Relaxed surfaces of Y4Zn3In (R-3m)

Miller indices refer to the conventional cell with roughly a = 5.1 Å, c = 25.2 Å. A slab's termination, or an adsorbate's site, needn't be the most stable one. Unless it was free, the lattice is the bulk crystal's, which may come from another functional.

A (10-10) slab with Y8Zn8 beyond the crystal's formula (12 In, 56 Y and 44 Zn atoms), relaxed in r2SCAN:
112
Lattice="5.1134 0 0 0 50.2199 0 0 0 24.1567" pbc="T T F"
Y 0 22.051 7.718
In 0 37.601 7.7
Y 0 40.755 7.75
Y 0 47.196 7.693
Y 0 3.014 7.754
Y 0 9.274 7.836
Y 0 15.55 7.783
Y 0 28.089 7.769
Y 0 34.301 7.823
Zn 0 43.959 7.849
Zn 0 0.046 7.932
Zn 0 18.797 7.875
Zn 0 25.118 7.949
Zn 0 6.246 7.976
Zn 0 12.491 7.993
Zn 0 31.294 8.014
In 2.557 20.761 8.776
In 2.557 45.92 8.768
Zn 2.557 39.608 8.943
Zn 2.557 14.5 9
Zn 2.557 2.107 9.095
Y 2.557 5.31 9.065
Zn 2.557 8.316 9.103
Y 2.557 11.462 9.077
Y 2.557 24.167 9.1
Zn 2.557 27.18 9.112
Y 2.557 30.39 9.076
Zn 2.557 33.388 9.145
Y 2.557 36.485 9.127
Y 2.557 49.309 9.086
Y 2.557 17.632 9.183
Y 2.557 42.789 9.158
Zn 0 23.09 10.509
Zn 0 41.91 10.53
Zn 0 48.228 10.489
In 0 4.258 10.625
Zn 0 10.553 10.564
Y 0 13.739 10.612
Zn 0 16.768 10.559
Y 0 19.852 10.574
In 0 29.353 10.638
Zn 0 35.656 10.573
Y 0 38.853 10.621
Y 0 44.989 10.56
Y 0 1.035 10.675
Y 0 7.471 10.704
Y 0 26.121 10.69
Y 0 32.581 10.734
Y 2.557 22.031 11.944
Y 2.557 47.166 11.933
Y 2.557 40.865 12.013
Zn 2.557 0.013 12.074
Zn 2.557 6.299 12.069
Y 2.557 9.366 12.061
In 2.557 12.555 12.078
Y 2.557 15.744 12.095
Zn 2.557 18.811 12.088
Zn 2.557 25.097 12.083
Zn 2.557 31.386 12.075
Y 2.557 34.464 12.143
In 2.557 37.665 12.078
Zn 2.557 43.944 12.082
Y 2.557 3.079 12.213
Y 2.557 28.164 12.224
Y 0 42.749 13.423
Y 0 11.371 13.545
Y 0 17.639 13.452
In 0 20.852 13.532
Y 0 24.075 13.481
Y 0 36.477 13.535
In 0 45.977 13.519
Y 0 49.209 13.466
Zn 0 2.02 13.648
Y 0 5.258 13.583
Zn 0 8.342 13.598
Zn 0 14.557 13.592
Y 0 30.341 13.597
Zn 0 33.419 13.627
Zn 0 39.674 13.583
Zn 0 27.102 13.667
Y 2.557 7.478 14.974
Y 2.557 32.54 14.999
Y 2.557 38.845 15.03
Zn 2.557 41.941 15.012
Zn 2.557 48.15 15.045
Y 2.557 0.943 15.056
Y 2.557 13.648 15.08
Zn 2.557 16.794 15.053
Y 2.557 19.8 15.091
Zn 2.557 23.003 15.061
Y 2.557 26.02 15.07
Y 2.557 44.939 15.081
Zn 2.557 10.61 15.157
Zn 2.557 35.722 15.213
In 2.557 4.349 15.381
In 2.557 29.41 15.389
Zn 0 44.035 16.142
Zn 0 12.619 16.164
Zn 0 18.864 16.18
Zn 0 25.064 16.225
Zn 0 50.212 16.208
Zn 0 6.313 16.281
Y 0 15.836 16.321
Zn 0 31.371 16.308
Y 0 41.029 16.333
Y 0 3.059 16.439
Y 0 9.56 16.374
Y 0 22.096 16.403
Y 0 34.575 16.407
Y 0 47.24 16.388
Y 0 28.134 16.463
In 0 37.728 16.456

A (10-10) slab (7 In, 28 Y and 21 Zn atoms), relaxed in r2SCAN:
56
Lattice="5.1134 0 0 0 25.1099 0 0 0 24.1567" pbc="T T F"
In 0 12.495 7.702
Y 0 15.646 7.749
Y 0 22.077 7.694
Y 0 2.993 7.758
Y 0 9.196 7.818
Zn 0 0.028 7.945
Zn 0 18.846 7.853
Zn 0 6.193 8.013
In 2.557 20.803 8.77
Zn 2.557 14.495 8.939
Zn 2.557 2.087 9.104
Y 2.557 5.289 9.069
Zn 2.557 8.284 9.142
Y 2.557 11.376 9.126
Y 2.557 24.188 9.092
Y 2.557 17.676 9.16
Zn 0 16.799 10.531
Zn 0 23.109 10.493
In 0 4.254 10.631
Zn 0 10.551 10.57
Y 0 13.745 10.623
Y 0 19.874 10.563
Y 0 1.027 10.686
Y 0 7.479 10.731
Y 2.557 22.045 11.939
Y 2.557 15.753 12.015
Zn 2.557 0 12.078
Zn 2.557 6.283 12.07
Y 2.557 9.357 12.142
In 2.557 12.555 12.078
Zn 2.557 18.827 12.087
Y 2.557 3.065 12.218
Y 0 17.631 13.426
Y 0 11.365 13.534
In 0 20.856 13.525
Y 0 24.083 13.471
Y 0 5.236 13.594
Zn 0 8.311 13.626
Zn 0 14.559 13.587
Zn 0 2.001 13.664
Y 2.557 7.434 14.997
Y 2.557 13.734 15.031
Zn 2.557 16.826 15.014
Y 2.557 0.922 15.065
Y 2.557 19.821 15.087
Zn 2.557 23.023 15.053
Zn 2.557 10.615 15.217
In 2.557 4.307 15.387
Zn 0 18.917 16.144
Zn 0 25.082 16.212
Zn 0 6.264 16.304
Y 0 15.914 16.338
Y 0 9.464 16.408
Y 0 22.117 16.398
Y 0 3.033 16.463
In 0 12.615 16.454

A (10-10) slab with Y6Zn2 beyond the crystal's formula (6 In, 30 Y and 20 Zn atoms), relaxed in r2SCAN:
56
Lattice="5.1134 0 0 0 25.1099 0 0 0 25.6328" pbc="T T F"
Y 0 21.779 7.697
Y 0 15.559 7.904
Zn 0 18.727 7.903
Y 0 8.97 8.084
In 2.557 20.789 8.904
Y 2.557 11.543 9.087
Zn 2.557 14.616 9.123
Y 2.557 17.671 9.093
Y 2.557 24.057 9.073
Y 2.557 5.595 9.239
Zn 2.557 2.24 9.303
Zn 2.557 8.543 9.351
In 0 4.107 10.278
Zn 0 23.059 10.385
Y 0 0.989 10.509
Zn 0 10.462 10.615
Zn 0 16.763 10.645
Y 0 13.618 10.672
Y 0 19.786 10.66
Y 0 7.316 10.96
Zn 2.557 0.014 11.889
Y 2.557 3.24 12.014
Zn 2.557 18.784 12.045
Y 2.557 22.076 11.952
In 2.557 12.517 12.095
Y 2.557 15.792 12.058
Y 2.557 9.386 12.212
Zn 2.557 6.293 12.298
Zn 0 2.077 13.335
Y 0 24.094 13.421
In 0 20.963 13.538
Y 0 5.13 13.619
Zn 0 14.696 13.588
Y 0 17.688 13.575
Zn 0 8.356 13.744
Y 0 11.404 13.681
Y 2.557 1.054 14.672
Y 2.557 13.694 14.972
Zn 2.557 16.717 14.988
Y 2.557 19.862 14.961
Zn 2.557 23.018 15.018
Y 2.557 7.381 15.124
Zn 2.557 10.421 15.247
In 2.557 4.263 15.355
Zn 0 6.13 16.33
Zn 0 24.937 16.282
Y 0 2.775 16.394
Y 0 15.809 16.54
Zn 0 18.864 16.51
Y 0 21.936 16.546
Y 0 9.423 16.56
In 0 12.691 16.729
Y 2.557 24.509 17.549
Zn 2.557 14.753 17.73
Y 2.557 17.921 17.729
Y 2.557 11.701 17.936

A (10-10) slab with Y6Zn4 beyond the crystal's formula (6 In, 30 Y and 22 Zn atoms), relaxed in r2SCAN:
58
Lattice="5.1134 0 0 0 25.1099 0 0 0 25.6328" pbc="T T F"
Y 0 2.976 7.758
Y 0 22.108 7.832
Zn 0 0.031 7.929
Y 0 9.095 7.86
Zn 0 6.184 7.991
Zn 2.557 2.082 9.023
Y 2.557 5.305 8.958
In 2.557 20.835 8.952
Zn 2.557 8.331 9.116
Y 2.557 11.402 9.142
Y 2.557 24.219 9.067
Y 2.557 17.662 9.279
Zn 2.557 14.662 9.385
Y 0 13.699 10.422
Zn 0 10.542 10.501
Zn 0 16.662 10.539
In 0 4.291 10.602
Y 0 19.784 10.617
Zn 0 23.108 10.635
Y 0 0.986 10.725
Y 0 7.457 10.753
Y 2.557 3.064 12.026
Zn 2.557 6.23 11.993
In 2.557 12.608 12.031
Zn 2.557 25.059 12.018
Y 2.557 9.355 12.067
Y 2.557 15.817 12.119
Y 2.557 22.074 12.079
Zn 2.557 18.88 12.171
Zn 0 14.599 13.462
Y 0 17.663 13.513
Zn 0 2.14 13.64
Y 0 5.306 13.607
Zn 0 8.42 13.615
Y 0 11.406 13.554
In 0 20.872 13.602
Y 0 24.125 13.566
Y 2.557 0.913 14.88
Y 2.557 7.384 14.908
In 2.557 4.079 15.031
Zn 2.557 10.372 14.998
Y 2.557 13.696 15.015
Zn 2.557 16.818 15.094
Zn 2.557 22.937 15.132
Y 2.557 19.781 15.211
Zn 0 18.818 16.247
Y 0 15.818 16.354
Zn 0 0.039 16.517
Y 0 22.078 16.491
Zn 0 6.288 16.61
Y 0 9.261 16.566
Y 0 3.065 16.674
In 0 12.645 16.681
Zn 2.557 2.186 17.642
Zn 2.557 8.339 17.703
Y 2.557 11.372 17.801
Y 2.557 24.385 17.773
Y 2.557 5.394 17.875

A (10-10) slab with In2Y12Zn2 beyond the crystal's formula (7 In, 32 Y and 17 Zn atoms), relaxed in r2SCAN:
56
Lattice="5.1134 0 0 0 25.1099 0 0 0 27.1089" pbc="T T F"
Y 0 21.729 7.782
Y 0 9.228 7.956
In 2.557 20.497 8.851
Y 2.557 5.652 9.09
Y 2.557 23.816 9.115
Zn 2.557 8.563 9.164
Y 2.557 11.489 9.28
Y 2.557 17.403 9.495
In 0 4.207 10.244
Zn 0 23.038 10.441
Y 0 1.004 10.478
Zn 0 10.628 10.605
Y 0 7.439 10.743
Y 0 13.827 10.685
Y 0 19.717 10.651
Zn 0 16.74 10.95
Zn 2.557 25.096 11.746
Y 2.557 3.125 11.813
Y 2.557 21.975 11.991
Zn 2.557 6.282 12.108
Y 2.557 9.357 12.136
In 2.557 12.603 12.184
Zn 2.557 18.772 12.2
Y 2.557 15.759 12.462
Y 0 24.13 13.305
Zn 0 2.118 13.362
Y 0 5.286 13.523
Zn 0 8.37 13.554
Y 0 11.454 13.585
In 0 20.925 13.554
Zn 0 14.622 13.747
Y 0 17.72 13.804
Y 2.557 0.981 14.647
In 2.557 4.137 14.925
Zn 2.557 23.078 14.909
Y 2.557 7.383 14.973
Zn 2.557 10.458 15.001
Y 2.557 19.875 15.118
Y 2.557 13.615 15.296
Zn 2.557 16.754 15.363
Zn 0 0 16.159
Y 0 2.913 16.424
Y 0 9.301 16.366
Zn 0 6.112 16.504
Y 0 22.133 16.458
Y 0 15.736 16.631
Zn 0 18.812 16.668
In 0 12.533 16.865
Y 2.557 24.447 17.614
Y 2.557 5.251 17.829
Zn 2.557 8.177 17.945
Y 2.557 11.088 18.019
Y 2.557 18.034 17.994
In 2.557 21.353 18.258
Y 0 7.512 19.153
Y 0 20.121 19.327

A (10-10) slab with Y8Zn6 beyond the crystal's formula (6 In, 32 Y and 24 Zn atoms), relaxed in r2SCAN:
62
Lattice="5.1134 0 0 0 25.1099 0 0 0 25.6328" pbc="T T F"
Y 0 2.974 7.76
Y 0 22.038 7.781
Zn 0 0.021 7.925
Y 0 9.115 7.861
Y 0 15.683 7.883
Zn 0 18.847 7.906
Zn 0 6.192 7.967
In 2.557 20.84 8.906
Zn 2.557 2.077 9.026
Y 2.557 5.337 8.958
Y 2.557 24.203 9.042
Zn 2.557 8.394 9.126
Y 2.557 11.51 9.055
Zn 2.557 14.665 9.093
Y 2.557 17.732 9.128
Zn 0 10.523 10.505
In 0 4.281 10.589
Y 0 13.643 10.596
Zn 0 23.1 10.593
Y 0 0.984 10.727
Zn 0 16.771 10.661
Y 0 19.813 10.686
Y 0 7.432 10.758
Y 2.557 3.077 12.02
Zn 2.557 6.247 12.013
Y 2.557 9.365 12.05
In 2.557 12.534 12.035
Y 2.557 15.794 12.046
Y 2.557 22.084 12.011
Zn 2.557 25.069 12.024
Zn 2.557 18.793 12.107
Zn 0 14.687 13.526
Zn 0 2.123 13.619
Y 0 5.293 13.613
Zn 0 8.411 13.609
Y 0 11.396 13.622
Y 0 17.686 13.587
In 0 20.946 13.598
Y 0 24.115 13.583
Y 2.557 0.938 14.875
Y 2.557 7.386 14.906
Y 2.557 13.667 14.947
In 2.557 4.089 15.043
Zn 2.557 10.38 15.04
Zn 2.557 16.709 14.972
Y 2.557 19.837 15.037
Zn 2.557 22.957 15.128
Y 0 15.748 16.505
Zn 0 18.815 16.539
Zn 0 25.086 16.507
Zn 0 6.293 16.607
Y 0 9.277 16.591
Y 0 21.97 16.578
Y 0 3.033 16.675
In 0 12.64 16.727
Zn 2.557 2.178 17.666
Zn 2.557 8.349 17.708
Zn 2.557 14.633 17.727
Y 2.557 17.797 17.75
Y 2.557 24.365 17.771
Y 2.557 5.396 17.873
Y 2.557 11.442 17.851

A (10-10) slab with Y12Zn6 beyond the crystal's formula (5 In, 32 Y and 21 Zn atoms), relaxed in r2SCAN:
58
Lattice="5.1134 0 0 0 25.1099 0 0 0 27.1089" pbc="T T F"
Y 0 15.38 7.908
Y 0 9.123 7.977
Y 2.557 11.593 9.086
Y 2.557 5.498 9.182
Zn 2.557 8.519 9.178
Zn 2.557 14.627 9.159
Zn 2.557 2.092 9.318
Y 2.557 17.597 9.263
Y 2.557 23.998 9.333
In 0 4.027 10.192
Y 0 19.924 10.55
Zn 0 10.481 10.581
Zn 0 16.818 10.565
Zn 0 23.011 10.621
Y 0 0.925 10.662
Y 0 13.663 10.699
Y 0 7.298 10.752
Y 2.557 3.134 12.024
Zn 2.557 18.847 11.954
Zn 2.557 0.01 12.134
Y 2.557 9.334 12.074
In 2.557 12.498 12.117
Y 2.557 22.046 12.073
Zn 2.557 6.281 12.158
Y 2.557 15.743 12.154
Y 0 17.727 13.446
Zn 0 2.047 13.492
Y 0 5.296 13.488
Zn 0 8.37 13.554
Y 0 11.444 13.621
Zn 0 14.693 13.617
In 0 20.925 13.554
Y 0 24.123 13.663
Y 2.557 0.997 14.955
In 2.557 4.242 14.992
Y 2.557 7.406 15.035
Zn 2.557 10.459 14.951
Zn 2.557 16.73 14.975
Y 2.557 19.804 15.036
Y 2.557 13.606 15.085
Zn 2.557 23.003 15.155
Y 0 3.077 16.41
Y 0 9.442 16.357
Y 0 15.815 16.447
Zn 0 6.259 16.528
Zn 0 18.839 16.488
Zn 0 25.032 16.544
Y 0 21.926 16.559
In 0 12.713 16.917
Zn 2.557 14.648 17.791
Y 2.557 17.852 17.776
Y 2.557 24.253 17.846
Zn 2.557 8.221 17.931
Y 2.557 11.242 17.927
Zn 2.557 2.113 17.95
Y 2.557 5.147 18.023
Y 0 7.617 19.132
Y 0 1.359 19.201

A (10-10) slab with Y12Zn4 beyond the crystal's formula (5 In, 32 Y and 19 Zn atoms), relaxed in r2SCAN:
56
Lattice="5.1134 0 0 0 25.1099 0 0 0 27.1089" pbc="T T F"
Y 0 2.5 7.849
Y 0 15.312 7.893
Y 2.557 5.063 9.016
Zn 2.557 2.012 9.123
Zn 2.557 14.532 9.136
Y 2.557 17.537 9.248
Y 2.557 24.177 9.249
Y 2.557 11.503 9.272
In 0 4.206 10.464
Y 0 7.527 10.547
Zn 0 16.787 10.509
Y 0 19.909 10.524
Zn 0 10.531 10.716
Y 0 13.656 10.716
Zn 0 23.006 10.667
Y 0 0.88 10.819
Zn 2.557 6.284 11.786
Zn 2.557 18.864 11.934
Y 2.557 3.013 12.03
Y 2.557 22.051 12.043
Y 2.557 9.329 12.143
Y 2.557 15.744 12.148
In 2.557 12.513 12.218
Zn 2.557 25.02 12.172
Y 0 5.357 13.361
Y 0 17.731 13.364
Zn 0 2.138 13.54
Zn 0 8.37 13.554
Zn 0 14.602 13.568
In 0 20.925 13.554
Y 0 11.383 13.748
Y 0 24.119 13.745
In 2.557 4.227 14.891
Zn 2.557 16.83 14.937
Y 2.557 0.996 14.96
Y 2.557 7.411 14.966
Y 2.557 13.727 15.078
Y 2.557 19.799 15.066
Zn 2.557 22.986 15.175
Zn 2.557 10.456 15.323
Y 0 15.86 16.29
Y 0 3.084 16.393
Zn 0 6.209 16.393
Zn 0 18.844 16.442
Y 0 9.213 16.562
In 0 12.534 16.645
Y 0 21.941 16.585
Zn 0 25.063 16.6
Y 2.557 5.237 17.837
Y 2.557 17.673 17.86
Y 2.557 24.313 17.861
Zn 2.557 2.208 17.973
Zn 2.557 14.728 17.986
Y 2.557 11.677 18.093
Y 0 1.428 19.216
Y 0 14.24 19.26

A (10-10) slab with In3Y4Zn beyond the crystal's formula (9 In, 28 Y and 19 Zn atoms), relaxed in r2SCAN:
56
Lattice="5.1134 0 0 0 25.1099 0 0 0 24.1567" pbc="T T F"
In 0 0.025 7.681
Y 0 3.099 7.678
In 0 12.526 7.707
Y 0 21.95 7.661
Y 0 9.24 7.788
Y 0 15.662 7.753
Zn 0 18.81 7.929
Zn 0 6.25 7.972
Zn 2.557 14.516 8.947
In 2.557 20.801 8.868
Zn 2.557 2.055 9.002
Y 2.557 5.332 9.027
Zn 2.557 8.322 9.108
Y 2.557 11.405 9.115
Y 2.557 17.678 9.187
Y 2.557 24.098 9.172
Zn 0 10.573 10.544
Zn 0 16.812 10.55
Zn 0 23.095 10.504
In 0 4.279 10.568
Y 0 13.76 10.633
Y 0 19.889 10.63
Y 0 1.058 10.702
Y 0 7.508 10.698
Zn 2.557 6.299 12.037
Y 2.557 15.745 12.04
Y 2.557 22.033 12.048
Zn 2.557 0 12.078
Y 2.557 3.077 12.109
Y 2.557 9.365 12.117
In 2.557 12.555 12.078
Zn 2.557 18.811 12.12
Y 0 5.221 13.526
Y 0 11.35 13.524
Y 0 17.602 13.458
Y 0 24.052 13.455
Zn 0 8.298 13.607
Zn 0 14.537 13.612
In 0 20.831 13.589
Zn 0 2.015 13.653
Y 2.557 1.012 14.984
Y 2.557 7.432 14.97
Y 2.557 13.705 15.042
Zn 2.557 16.788 15.049
Y 2.557 19.778 15.129
Zn 2.557 10.594 15.209
Zn 2.557 23.055 15.155
In 2.557 4.308 15.289
Zn 0 6.3 16.228
Zn 0 18.86 16.184
Y 0 9.448 16.404
In 0 12.584 16.449
Y 0 15.87 16.369
Y 0 3.16 16.496
Y 0 22.011 16.479
In 0 25.085 16.476

A (10-10) slab with In8Y8 beyond the crystal's formula (20 In, 56 Y and 36 Zn atoms), relaxed in r2SCAN:
112
Lattice="5.1134 0 0 0 50.2199 0 0 0 24.1567" pbc="T T F"
In 0 18.784 7.499
Y 0 22.014 7.481
In 0 25.186 7.542
Y 0 28.263 7.578
In 0 12.397 7.726
Y 0 15.525 7.677
In 0 37.626 7.725
In 0 44.025 7.653
Y 0 47.273 7.736
Y 0 2.962 7.842
Y 0 34.35 7.77
Y 0 40.755 7.753
Y 0 9.122 7.858
Zn 0 31.38 7.95
Zn 0 0.05 8.103
Zn 0 6.144 8.103
In 2.557 20.784 8.686
Zn 2.557 14.443 8.921
Zn 2.557 27.201 8.9
In 2.557 45.978 8.889
Y 2.557 24.115 9.022
Y 2.557 30.453 8.974
Zn 2.557 39.638 8.973
Y 2.557 5.277 9.14
Y 2.557 11.334 9.14
Y 2.557 17.601 9.112
Zn 2.557 33.432 9.089
Y 2.557 36.521 9.109
Zn 2.557 2.093 9.221
Zn 2.557 8.254 9.209
Y 2.557 42.785 9.247
Y 2.557 49.321 9.231
Zn 0 23.093 10.335
Zn 0 16.788 10.448
Y 0 19.881 10.499
In 0 29.393 10.509
Zn 0 35.696 10.531
Zn 0 10.545 10.582
Y 0 13.736 10.618
Y 0 26.183 10.567
Y 0 38.886 10.65
Zn 0 41.936 10.56
Zn 0 48.235 10.598
In 0 4.258 10.711
Y 0 32.62 10.685
Y 0 45.023 10.683
Y 0 7.477 10.815
Y 0 1.048 10.853
Y 2.557 22.021 11.847
Zn 2.557 25.104 11.947
Y 2.557 15.744 11.987
Zn 2.557 18.817 12.019
Zn 2.557 31.394 11.992
Zn 2.557 6.293 12.137
In 2.557 12.555 12.078
Y 2.557 28.167 12.078
Y 2.557 34.471 12.08
In 2.557 37.665 12.078
Y 2.557 40.858 12.077
Y 2.557 47.162 12.079
Zn 2.557 0.006 12.209
Y 2.557 9.366 12.17
Zn 2.557 43.936 12.165
Y 2.557 3.089 12.309
Y 0 17.633 13.342
Y 0 24.062 13.304
In 0 20.852 13.446
Y 0 11.374 13.539
Y 0 30.307 13.474
Y 0 36.444 13.507
Y 0 42.709 13.471
Zn 0 14.565 13.574
Zn 0 27.095 13.558
Zn 0 33.394 13.597
Zn 0 39.634 13.626
In 0 45.937 13.648
Y 0 49.147 13.589
Y 0 5.229 13.657
Zn 0 8.322 13.709
Zn 0 2.017 13.822
Zn 2.557 16.856 14.948
Zn 2.557 23.017 14.936
Y 2.557 26.009 14.926
Y 2.557 32.545 14.91
Y 2.557 7.509 15.044
Y 2.557 13.776 15.016
Y 2.557 19.833 15.017
Y 2.557 38.809 15.047
Y 2.557 0.995 15.134
Zn 2.557 41.898 15.068
Zn 2.557 10.667 15.236
Zn 2.557 35.692 15.184
Y 2.557 44.877 15.183
In 2.557 29.352 15.268
Zn 2.557 48.129 15.256
In 2.557 4.326 15.471
Zn 0 18.966 16.054
Zn 0 25.059 16.053
Zn 0 43.95 16.207
Y 0 15.988 16.299
Y 0 22.147 16.315
In 0 12.713 16.431
Y 0 28.057 16.421
Y 0 34.575 16.404
In 0 37.703 16.432
Y 0 40.979 16.387
Y 0 9.585 16.48
In 0 31.305 16.503
Y 0 47.067 16.579
In 0 50.144 16.615
Y 0 3.096 16.676
In 0 6.326 16.657

A (10-10) slab with In6Y8Zn2 beyond the crystal's formula (11 In, 28 Y and 17 Zn atoms), relaxed in r2SCAN:
56
Lattice="5.1134 0 0 0 25.1099 0 0 0 24.1567" pbc="T T F"
In 0 18.83 7.601
Y 0 22.031 7.591
In 0 0.069 7.693
Y 0 3.126 7.673
In 0 12.466 7.725
Y 0 15.584 7.715
Y 0 9.2 7.804
Zn 0 6.239 8.022
In 2.557 20.818 8.821
Zn 2.557 14.491 8.947
Zn 2.557 2.075 9.008
Y 2.557 5.33 9.047
Zn 2.557 8.304 9.136
Y 2.557 11.384 9.119
Y 2.557 17.631 9.189
Y 2.557 24.113 9.169
Zn 0 10.575 10.548
Zn 0 16.81 10.508
Zn 0 23.099 10.477
In 0 4.282 10.588
Y 0 13.761 10.637
Y 0 19.901 10.612
Y 0 1.074 10.716
Y 0 7.51 10.744
Y 2.557 15.74 12.041
Y 2.557 22.027 12.012
Zn 2.557 0 12.078
Y 2.557 3.083 12.144
Zn 2.557 6.299 12.06
Y 2.557 9.369 12.115
In 2.557 12.555 12.078
Zn 2.557 18.811 12.097
Y 0 17.6 13.413
Y 0 24.036 13.44
Y 0 5.209 13.545
Y 0 11.349 13.519
Zn 0 8.3 13.649
Zn 0 14.535 13.609
In 0 20.827 13.569
Zn 0 2.011 13.68
Y 2.557 0.997 14.987
Y 2.557 7.479 14.967
Y 2.557 13.726 15.037
Zn 2.557 16.806 15.021
Y 2.557 19.78 15.11
Zn 2.557 23.035 15.149
Zn 2.557 10.619 15.209
In 2.557 4.292 15.336
Zn 0 18.871 16.135
Y 0 9.526 16.442
In 0 12.644 16.432
Y 0 15.91 16.353
Y 0 21.984 16.484
In 0 25.041 16.464
Y 0 3.079 16.566
In 0 6.28 16.556

A (10-10) slab with In8Y8 beyond the crystal's formula (13 In, 28 Y and 15 Zn atoms), relaxed in r2SCAN:
56
Lattice="5.1134 0 0 0 25.1099 0 0 0 24.1567" pbc="T T F"
Y 0 3.027 7.624
Y 0 21.99 7.603
In 0 0.001 7.705
In 0 6.262 7.662
Y 0 9.35 7.743
In 0 12.547 7.736
Y 0 15.633 7.741
In 0 18.833 7.682
In 2.557 20.804 8.863
Zn 2.557 2.028 8.981
Y 2.557 5.25 9.043
Zn 2.557 8.308 9.012
Zn 2.557 14.531 8.975
Y 2.557 11.427 9.101
Y 2.557 24.082 9.179
Y 2.557 17.628 9.273
In 0 4.257 10.531
Zn 0 10.589 10.522
Zn 0 23.082 10.501
Zn 0 16.814 10.588
Y 0 1.069 10.713
Y 0 7.51 10.672
Y 0 13.789 10.663
Y 0 19.908 10.684
Zn 2.557 6.295 12.006
Y 2.557 9.364 12.006
Y 2.557 22.034 12.039
Zn 2.557 0 12.078
Y 2.557 3.076 12.118
In 2.557 12.555 12.078
Y 2.557 15.746 12.151
Zn 2.557 18.815 12.15
Y 0 24.041 13.444
Y 0 5.202 13.472
Y 0 11.321 13.494
Y 0 17.6 13.485
Zn 0 8.296 13.569
Zn 0 14.521 13.634
In 0 20.853 13.625
Zn 0 2.028 13.655
Y 2.557 7.482 14.884
Y 2.557 1.028 14.978
Y 2.557 13.682 15.056
Zn 2.557 16.802 15.145
Y 2.557 19.86 15.114
Zn 2.557 10.578 15.182
Zn 2.557 23.082 15.175
In 2.557 4.306 15.294
Y 0 9.477 16.415
In 0 12.563 16.421
Y 0 15.76 16.413
In 0 -0.001 16.452
In 0 6.277 16.475
In 0 18.848 16.495
Y 0 22.083 16.532
Y 0 3.12 16.554

A (10-10) slab with Y14Zn6 beyond the crystal's formula (5 In, 34 Y and 21 Zn atoms), relaxed in r2SCAN:
60
Lattice="5.1134 0 0 0 25.1099 0 0 0 27.1089" pbc="T T F"
Y 0 15.428 7.781
Y 0 9.034 7.914
Y 0 2.533 7.972
Y 2.557 11.51 9.03
Zn 2.557 14.616 9.035
Y 2.557 5.365 9.073
Zn 2.557 2.23 9.242
Zn 2.557 8.414 9.175
Y 2.557 17.616 9.189
Y 2.557 24.347 9.296
Zn 0 16.821 10.437
Zn 0 10.47 10.491
Y 0 13.657 10.526
Y 0 19.958 10.494
In 0 4.159 10.555
Y 0 7.343 10.748
Zn 0 23.053 10.667
Y 0 0.903 10.97
Zn 2.557 18.896 11.889
In 2.557 12.523 12.014
Y 2.557 22.094 12.039
Y 2.557 3.075 12.139
Zn 2.557 6.241 12.105
Y 2.557 9.341 12.091
Y 2.557 15.753 12.059
Zn 2.557 25.049 12.277
Y 0 17.75 13.281
Zn 0 14.636 13.411
Y 0 11.433 13.52
Y 0 5.307 13.589
Zn 0 8.37 13.554
In 0 20.925 13.554
Zn 0 2.104 13.698
Y 0 24.1 13.828
Zn 2.557 16.801 14.832
Y 2.557 0.987 15.049
Y 2.557 7.399 15.017
Zn 2.557 10.499 15.004
Y 2.557 13.665 14.97
In 2.557 4.217 15.095
Y 2.557 19.756 15.07
Zn 2.557 22.954 15.22
Y 0 15.837 16.139
Y 0 9.397 16.361
Zn 0 18.797 16.442
Y 0 3.083 16.583
Zn 0 6.27 16.618
In 0 12.581 16.554
Y 0 21.892 16.615
Zn 0 25.029 16.672
Y 2.557 17.503 17.813
Zn 2.557 8.326 17.934
Zn 2.557 14.509 17.867
Y 2.557 24.234 17.92
Y 2.557 11.375 18.036
Zn 2.557 2.124 18.074
Y 2.557 5.23 18.079
Y 0 14.207 19.137
Y 0 7.706 19.195
Y 0 1.312 19.328

A (10-10) slab with Y14Zn8 beyond the crystal's formula (5 In, 34 Y and 23 Zn atoms), relaxed in r2SCAN:
62
Lattice="5.1134 0 0 0 25.1099 0 0 0 27.1089" pbc="T T F"
Y 0 8.995 7.819
Y 0 15.478 7.79
Y 0 2.88 7.928
Zn 0 6.053 7.965
Y 2.557 5.293 9.039
Y 2.557 11.46 9.04
Zn 2.557 14.615 9.04
Zn 2.557 8.377 9.134
Zn 2.557 2.092 9.213
Y 2.557 17.626 9.201
Y 2.557 24.235 9.303
Zn 0 10.464 10.43
Y 0 13.679 10.513
Zn 0 16.836 10.473
Y 0 19.955 10.513
In 0 4.227 10.688
Y 0 7.385 10.724
Zn 0 23.056 10.668
Y 0 0.94 10.867
Zn 2.557 18.886 11.903
In 2.557 12.539 12
Zn 2.557 6.235 12.122
Y 2.557 9.325 12.092
Y 2.557 15.76 12.063
Y 2.557 22.084 12.052
Y 2.557 3.072 12.152
Zn 2.557 25.077 12.223
Y 0 17.732 13.343
Zn 0 14.655 13.422
Y 0 11.402 13.45
Zn 0 8.37 13.554
In 0 20.925 13.554
Zn 0 2.085 13.686
Y 0 5.338 13.659
Y 0 24.118 13.766
Zn 2.557 16.773 14.886
Y 2.557 0.98 15.046
Y 2.557 7.415 15.017
Zn 2.557 10.505 14.987
Y 2.557 13.668 14.956
In 2.557 4.201 15.109
Y 2.557 19.766 15.056
Zn 2.557 22.963 15.206
Y 0 15.8 16.242
Y 0 9.355 16.385
In 0 12.513 16.421
Zn 0 18.794 16.441
Y 0 3.061 16.596
Y 0 21.895 16.596
Zn 0 25.014 16.636
Zn 0 6.276 16.679
Y 2.557 17.615 17.806
Zn 2.557 14.648 17.896
Y 2.557 24.224 17.908
Zn 2.557 8.363 17.975
Zn 2.557 2.125 18.069
Y 2.557 5.28 18.069
Y 2.557 11.447 18.07
Zn 0 10.687 19.144
Y 0 13.859 19.181
Y 0 1.262 19.319
Y 0 7.745 19.29
